Relaxed structures: Fd-3m Gd2Ti2O7(100) on P-31m CdAs2O6(10-10)

1 cell of Gd2Ti2O7(100) on 2 of CdAs2O6(10-10), with [011] along [1-21-3]; the film is strained by −3.7% and −4.4% in the plane and +2.9% along its normal. The learned potential PET-MAD placed the film on the substrate, for up to three pairs of terminations. DFT then relaxed up to 6 Å on each side of the interface, with the rest of the substrate held and the rest of the film rigid, and the same atoms of each slab alone.

The interface (20 As, 10 Cd, 16 Gd, 116 O and 16 Ti atoms), relaxed in r2SCAN+rVV10:
178
Lattice="4.8442 4.8772 0 -4.8442 4.8772 0 0 0 57.6" pbc="T T F"
O -1.245 1.444 6.815
O 1.259 3.412 6.797
O -1.245 6.322 6.815
O 1.259 8.289 6.797
As -2.419 7.308 7.417
As 2.425 7.308 7.417
Cd -0.002 4.877 8.419
Cd 4.842 4.877 8.419
O -1.722 3.436 8.742
O 3.122 3.436 8.742
O -3.124 6.314 8.744
O 1.72 6.314 8.744
As -2.422 7.314 10.151
As 2.422 7.314 10.151
O -0.917 1.403 10.263
O 0.917 3.471 10.262
O -0.917 6.28 10.263
O 0.917 8.349 10.262
O -1.513 3.456 11.348
O 3.331 3.456 11.348
O -3.331 6.298 11.35
O 1.514 6.298 11.35
As 0 2.437 11.487
As 0 7.315 11.487
O -0.602 1.415 12.89
O 0.602 3.462 12.89
Cd -2.422 4.877 12.89
Cd 2.422 4.877 12.89
O -0.602 6.293 12.89
O 0.602 8.339 12.89
As 0 2.439 14.288
As 0 7.316 14.288
O -1.512 3.462 14.466
O 3.332 3.462 14.466
O -3.332 6.293 14.466
O 1.512 6.293 14.466
O -0.91 1.415 15.509
O 0.91 3.462 15.509
O -0.91 6.293 15.509
O 0.91 8.339 15.509
As -2.422 2.439 15.686
As 2.422 2.439 15.686
Cd 0 0 17.085
O -1.82 3.462 17.085
O 3.025 3.462 17.085
Cd 0 4.877 17.085
O -3.025 6.293 17.085
O 1.82 6.293 17.085
As -2.422 2.439 18.483
As 2.422 2.439 18.483
O -0.91 1.415 18.661
O 0.91 3.462 18.661
O -0.91 6.293 18.661
O 0.91 8.339 18.661
O -1.512 3.462 19.704
O 3.332 3.462 19.704
O -3.332 6.293 19.704
O 1.512 6.293 19.704
As 0 2.439 19.882
As 0 7.316 19.882
O -0.602 1.415 21.28
O 0.602 3.462 21.28
Cd -2.422 4.877 21.28
Cd 2.422 4.877 21.28
O -0.602 6.293 21.28
O 0.602 8.339 21.28
As 0.014 2.443 22.677
As -0.004 7.318 22.674
O 3.326 3.439 22.828
O -1.504 3.467 22.844
O 1.52 6.308 22.831
O -3.333 6.292 22.864
O -0.908 1.437 23.93
O 0.922 3.505 23.853
O -0.906 6.302 23.934
O 0.905 8.354 23.874
As -2.425 2.459 24.043
As 2.421 2.456 24.082
O 3.12 3.568 25.408
O 1.72 6.303 25.421
O -1.894 3.457 25.468
Cd -0.08 4.816 25.485
Cd -4.705 4.961 25.507
O -3.058 6.475 25.502
As 2.095 7.351 26.807
As 2.288 2.944 26.865
O 0.776 3.575 27.072
O 0.95 8.554 27.171
O -1.368 2.085 27.705
O -1.857 6.597 27.772
O 3.248 4.253 27.878
O 1.21 6.195 27.934
Ti 2.705 5.64 29.006
Gd -0.239 7.566 29.025
O -1.06 1.722 30.223
O -3.734 3.954 30.34
O 3.122 4.069 30.435
O 1.224 5.996 30.419
O -1.376 6.344 30.92
Gd -0.024 0.341 31.622
Gd -2.44 2.82 31.59
Ti 2.504 2.898 31.69
Ti 0.047 5.389 31.693
O 0.783 3.653 31.846
O -1.24 1.6 33.038
O -1.233 4.51 32.979
O 0.796 6.369 33.046
O -3.208 6.481 32.979
O 3.477 3.649 33.058
O -3.693 4.005 33.517
Gd 0.038 2.891 34.141
Ti -2.459 5.258 34.264
Ti -0.029 7.7 34.36
Gd 2.513 5.382 34.478
O -1.232 6.494 35.155
O -1.673 4.06 35.618
O 1.191 4.053 35.616
O -3.66 6.051 35.61
O 1.195 6.933 35.612
O -0.786 8.925 35.62
O -1.233 1.614 36.078
Ti -0.018 0.396 36.916
Ti -2.442 2.835 36.918
Gd 2.404 2.834 36.919
Gd -0.019 5.273 36.919
O -3.653 4.055 37.76
O 0.752 1.619 38.218
O -1.236 3.609 38.226
O 3.618 4.498 38.225
O -1.23 6.492 38.222
O 1.633 6.488 38.216
O 1.19 4.054 38.684
Ti -0.018 2.832 39.523
Gd -2.44 5.272 39.526
Ti 2.403 5.274 39.523
Gd -0.02 7.713 39.524
O -1.232 1.617 40.367
O 1.195 2.056 40.823
O -0.786 4.048 40.832
O -3.653 4.053 40.828
O 3.171 4.06 40.83
O 1.185 6.051 40.822
O -1.233 6.491 41.289
Gd -0.019 0.396 42.131
Gd -2.44 2.834 42.13
Ti 2.402 2.835 42.13
Ti -0.018 5.273 42.128
O 1.191 4.055 42.972
O -1.23 1.615 43.434
O -1.226 4.498 43.436
O -3.211 6.488 43.428
O 0.752 6.497 43.429
O -1.236 8.486 43.437
O -3.654 4.054 43.896
Ti -2.421 5.295 44.615
Gd -0.001 2.854 44.699
Gd 2.408 5.28 44.781
Ti -0.028 7.705 44.806
O -1.247 6.48 45.495
O 1.173 4.034 45.978
O -1.648 4.075 45.977
O -3.638 6.083 45.971
O 1.153 6.901 46.136
O -0.824 8.902 46.125
O -1.292 1.564 46.513
Ti 0.146 0.501 47.238
Ti -2.357 3.013 47.242
Gd 2.407 2.818 47.361
Gd -0.035 5.263 47.366
O -3.738 3.985 48.155
O 0.652 1.678 48.5
O -1.172 3.501 48.505
O -1.292 6.423 48.622
O 1.448 4.301 48.757
Ti 0.372 3.233 49.929
Gd -2.473 5.257 49.929
O 1.333 2.069 50.891
O -0.779 4.215 50.885

The strained slab of Fd-3m Gd2Ti2O7(100) alone (16 Gd, 56 O and 16 Ti atoms), relaxed in r2SCAN+rVV10:
88
Lattice="4.8442 4.8772 0 -4.8442 4.8772 0 0 0 35.84" pbc="T T F"
O 3.731 4.481 6.465
O 1.63 6.599 6.469
Ti 2.763 5.62 7.434
Gd -0.091 7.635 7.415
O -1.017 1.799 8.595
O -3.727 3.962 8.723
O 3.093 4.063 8.896
O 1.216 5.958 8.9
O -1.39 6.335 9.251
Gd -0.054 0.339 10.024
Gd -2.47 2.784 10.011
Ti 2.492 2.87 10.11
Ti 0.014 5.371 10.111
O 0.778 3.644 10.306
O -1.267 1.568 11.439
O -1.275 4.474 11.387
O -3.233 6.444 11.383
O 3.458 3.614 11.482
O 0.755 6.346 11.477
O -3.726 3.98 11.912
Gd 0.015 2.867 12.546
Ti -2.489 5.226 12.678
Ti -0.055 7.673 12.774
Gd 2.483 5.351 12.89
O -1.262 6.464 13.567
O -1.704 4.03 14.031
O 1.16 4.024 14.029
O -3.69 6.022 14.023
O 1.165 6.904 14.024
O -0.816 8.895 14.033
O -1.264 1.585 14.49
Ti -0.049 0.366 15.329
Ti -2.473 2.805 15.331
Gd 2.373 2.804 15.331
Gd -0.049 5.244 15.332
O -3.684 4.025 16.173
O 0.722 1.59 16.63
O -1.267 3.58 16.638
O 3.587 4.468 16.637
O -1.261 6.462 16.635
O 1.602 6.458 16.629
O 1.16 4.025 17.097
Ti -0.048 2.802 17.936
Gd -2.47 5.242 17.938
Ti 2.373 5.245 17.935
Gd -0.051 7.683 17.936
O -1.262 1.587 18.779
O 1.165 2.026 19.236
O -3.684 4.024 19.241
O -0.816 4.018 19.244
O 3.14 4.03 19.243
O 1.154 6.022 19.235
O -1.264 6.462 19.702
Gd -0.049 0.366 20.544
Gd -2.471 2.804 20.543
Ti 2.372 2.805 20.543
Ti -0.049 5.243 20.541
O 1.161 4.025 21.385
O -1.261 1.585 21.846
O -1.257 4.468 21.849
O -3.242 6.458 21.841
O 0.722 6.467 21.842
O -1.267 8.457 21.85
O -3.684 4.025 22.308
Ti -2.451 5.265 23.028
Gd -0.031 2.824 23.111
Gd 2.377 5.25 23.194
Ti -0.058 7.676 23.218
O -1.278 6.45 23.907
O -1.678 4.045 24.39
O 1.143 4.004 24.39
O -3.668 6.054 24.383
O 1.122 6.871 24.548
O -0.854 8.873 24.537
O -1.322 1.535 24.925
Ti 0.116 0.472 25.651
Ti -2.388 2.984 25.655
Gd 2.376 2.788 25.774
Gd -0.065 5.233 25.778
O -3.769 3.956 26.567
O 0.622 1.648 26.913
O -1.203 3.471 26.918
O -1.323 6.393 27.034
O 1.418 4.271 27.169
Ti 0.342 3.203 28.342
Gd -2.503 5.228 28.341
O 1.302 2.04 29.303
O -0.809 4.186 29.297

The interface (20 As, 10 Cd, 16 Gd, 116 O and 16 Ti atoms), relaxed in r2SCAN+rVV10:
178
Lattice="4.8442 4.8772 0 -4.8442 4.8772 0 0 0 57.6" pbc="T T F"
O 1.259 3.412 6.648
O 1.259 8.289 6.648
O -1.245 1.444 6.666
O -1.245 6.322 6.666
As -2.419 7.308 7.268
As 2.425 7.308 7.268
Cd -0.002 4.877 8.27
Cd 4.842 4.877 8.27
O -1.722 3.436 8.593
O 3.122 3.436 8.593
O -3.124 6.314 8.595
O 1.72 6.314 8.595
As -2.422 7.314 10.002
As 2.422 7.314 10.002
O -0.917 1.403 10.114
O 0.917 3.471 10.113
O -0.917 6.28 10.114
O 0.917 8.349 10.113
O -1.513 3.456 11.198
O 3.331 3.456 11.198
O -3.331 6.298 11.2
O 1.514 6.298 11.2
As 0 2.437 11.338
As 0 7.315 11.338
O -0.602 1.415 12.74
O 0.602 3.462 12.74
Cd -2.422 4.877 12.74
Cd 2.422 4.877 12.74
O -0.602 6.293 12.74
O 0.602 8.339 12.74
As 0 2.439 14.139
As 0 7.316 14.139
O -1.512 3.462 14.316
O 3.332 3.462 14.316
O -3.332 6.293 14.316
O 1.512 6.293 14.316
O -0.91 1.415 15.36
O 0.91 3.462 15.36
O -0.91 6.293 15.36
O 0.91 8.339 15.36
As -2.422 2.439 15.537
As 2.422 2.439 15.537
Cd 0 0 16.936
O -1.82 3.462 16.936
O 3.025 3.462 16.936
Cd 0 4.877 16.936
O -3.025 6.293 16.936
O 1.82 6.293 16.936
As -2.422 2.439 18.334
As 2.422 2.439 18.334
O -0.91 1.415 18.511
O 0.91 3.462 18.511
O -0.91 6.293 18.511
O 0.91 8.339 18.511
O -1.512 3.462 19.555
O 3.332 3.462 19.555
O -3.332 6.293 19.555
O 1.512 6.293 19.555
As 0 2.439 19.732
As 0 7.316 19.732
O -0.602 1.415 21.131
O 0.602 3.462 21.131
Cd -2.422 4.877 21.131
Cd 2.422 4.877 21.131
O -0.602 6.293 21.131
O 0.602 8.339 21.131
As 0.013 2.429 22.523
As -0.017 7.328 22.526
O 3.326 3.44 22.672
O -1.512 3.474 22.692
O -3.329 6.281 22.724
O 1.5 6.316 22.71
O -0.93 1.428 23.742
O 0.91 3.471 23.694
O -0.9 6.303 23.774
O 0.909 8.369 23.773
As -2.426 2.476 23.895
As 2.421 2.455 23.959
O 3.013 3.527 25.246
Cd 0.06 4.88 25.218
O -1.744 3.457 25.328
O 1.781 6.357 25.326
Cd 4.822 4.892 25.364
O -3.042 6.378 25.373
As -2.116 2.269 26.626
As 2.131 2.734 26.791
O 0.824 3.776 26.883
O -0.893 1.245 27.008
O 1.771 7.902 27.704
O -1.312 8.118 27.684
O -2.963 6.322 27.934
Gd -3.733 4.575 29.338
Ti -1.787 7.253 29.428
O -1.81 5.597 30.198
O 1.823 3.247 30.295
O -0.409 8.043 30.333
O -0.206 0.996 30.439
O 1.251 5.821 30.705
O -2.8 3.572 31.157
Gd 3.047 4.795 31.556
Ti 0.789 7.119 31.751
Gd 0.421 2.43 31.911
Ti -1.841 4.967 32.014
O -0.595 6.168 32.77
O -3.072 5.768 33.025
O -0.995 3.727 33.115
O 1.837 3.681 33.065
O -0.128 8.595 33.112
O 1.913 6.535 33.155
O -0.547 1.301 33.704
Ti -4.293 4.827 34.412
Gd 0.689 4.945 34.416
Gd -1.804 7.384 34.434
Ti -1.79 2.464 34.497
O -2.997 3.701 35.282
O -0.569 3.258 35.738
O -3.443 6.131 35.748
O -0.575 6.137 35.744
O 2.288 6.143 35.746
O -0.58 9.017 35.739
O 1.848 3.698 36.205
Ti 0.634 2.479 37.044
Gd -1.789 4.918 37.046
Ti 3.058 4.918 37.046
Gd 0.634 7.357 37.047
O -0.576 1.261 37.888
O -2.999 3.698 38.35
O -0.137 3.703 38.345
O -1.018 8.572 38.344
O 1.852 5.693 38.353
O -3.003 6.582 38.352
O -0.575 6.138 38.812
Gd -1.789 2.478 39.653
Gd -4.209 4.919 39.651
Ti 0.633 4.915 39.651
Ti -1.788 7.358 39.65
O 1.847 3.7 40.494
O -0.569 8.135 40.95
O -0.576 1.26 40.956
O -0.58 4.14 40.951
O -2.556 6.143 40.958
O 1.401 6.131 40.959
O -2.996 3.698 41.417
Gd 0.634 2.48 42.259
Ti -1.787 4.918 42.257
Gd 3.056 4.918 42.258
Ti 0.634 7.356 42.255
O -0.576 6.138 43.099
O -1.017 3.695 43.556
O 1.846 3.698 43.561
O -2.993 5.693 43.565
O 1.841 6.582 43.564
O -0.137 8.58 43.557
O -0.575 1.261 44.023
Ti -4.17 4.93 44.828
Gd 0.598 4.939 44.849
Gd -1.743 7.364 44.849
Ti -1.706 2.553 44.87
O -3.048 3.658 45.581
O -0.517 3.274 46.04
O -3.297 6.118 46.112
O -0.502 6.209 46.215
O -0.501 9.056 46.344
O 1.912 3.835 46.36
O 2.312 6.27 46.416
Ti 0.876 2.51 47.327
Ti 3.061 5.012 47.434
Gd 0.762 7.573 47.434
Gd -1.756 5.249 47.751
O -0.369 1.231 48.099
O 2.19 2.248 48.479
O -0.054 3.834 48.487
O -2.713 3.574 48.846
O -0.161 6.322 49.125
O 2.445 5.25 49.3
Gd -1.22 2.413 49.761
Ti 0.661 4.879 49.791
O -0.1 3.857 51.041

The strained slab of Fd-3m Gd2Ti2O7(100) alone (16 Gd, 56 O and 16 Ti atoms), relaxed in r2SCAN+rVV10:
88
Lattice="4.8442 4.8772 0 -4.8442 4.8772 0 0 0 35.84" pbc="T T F"
O -0.823 7.871 6.481
Ti -1.899 7.25 7.744
Gd 0.598 9.086 7.736
O 1.492 3.322 8.202
O -2.429 5.544 8.331
O -0.607 0.882 8.608
O -0.927 8.021 9.095
O 1.778 7.959 9.216
O 0.139 5.51 9.278
Gd 2.384 4.96 9.523
Gd 0.454 2.16 10.036
Ti -1.586 4.959 10.074
Ti 0.454 7.217 10.285
O -1.046 3.557 11.127
O -3.106 5.508 11.075
O 1.794 3.603 11.194
O -0.792 6.082 11.37
O 1.819 6.421 11.386
O -0.09 8.482 11.513
O -0.508 1.302 12.021
Ti -1.825 2.41 12.69
Gd 0.617 4.839 12.662
Ti -4.173 4.892 12.662
Gd -1.803 7.487 12.749
O -2.977 3.7 13.528
O -0.549 3.257 13.984
O -3.423 6.13 13.993
O -0.555 6.136 13.99
O 2.309 6.142 13.992
O -0.56 9.016 13.985
O 1.869 3.697 14.451
Ti 0.654 2.478 15.29
Gd -1.768 4.917 15.292
Ti 3.078 4.917 15.291
Gd 0.654 7.356 15.293
O -0.556 1.26 16.134
O -2.978 3.697 16.595
O -0.117 3.702 16.591
O 1.872 5.692 16.599
O -2.982 6.58 16.598
O -0.997 8.571 16.59
O -0.555 6.137 17.057
Gd -1.769 2.477 17.899
Gd -4.189 4.918 17.897
Ti 0.653 4.914 17.897
Ti -1.768 7.357 17.896
O 1.867 3.7 18.74
O -0.555 1.259 19.201
O -0.56 4.139 19.197
O -2.535 6.142 19.203
O 1.421 6.13 19.205
O -0.549 8.134 19.195
O -2.975 3.697 19.663
Gd 0.654 2.479 20.504
Ti -1.766 4.917 20.503
Gd 3.076 4.917 20.504
Ti 0.654 7.355 20.501
O -0.556 6.137 21.345
O -0.997 3.694 21.801
O 1.866 3.697 21.807
O -2.972 5.692 21.811
O 1.862 6.58 21.81
O -0.117 8.579 21.803
O -0.555 1.26 22.269
Ti -1.685 2.551 23.116
Ti -4.15 4.929 23.074
Gd 0.618 4.938 23.095
Gd -1.722 7.363 23.094
O -3.028 3.657 23.826
O -0.497 3.273 24.286
O -3.276 6.117 24.358
O -0.482 6.208 24.461
O 1.932 3.834 24.606
O -0.48 9.055 24.589
O 2.333 6.269 24.662
Ti 0.897 2.509 25.573
Ti 3.081 5.011 25.68
Gd 0.782 7.572 25.68
Gd -1.736 5.248 25.996
O -0.349 1.23 26.345
O 2.21 2.247 26.725
O -0.034 3.833 26.733
O -2.692 3.573 27.092
O -0.14 6.321 27.371
O 2.466 5.249 27.546
Gd -1.2 2.412 28.007
Ti 0.681 4.878 28.037
O -0.08 3.856 29.287
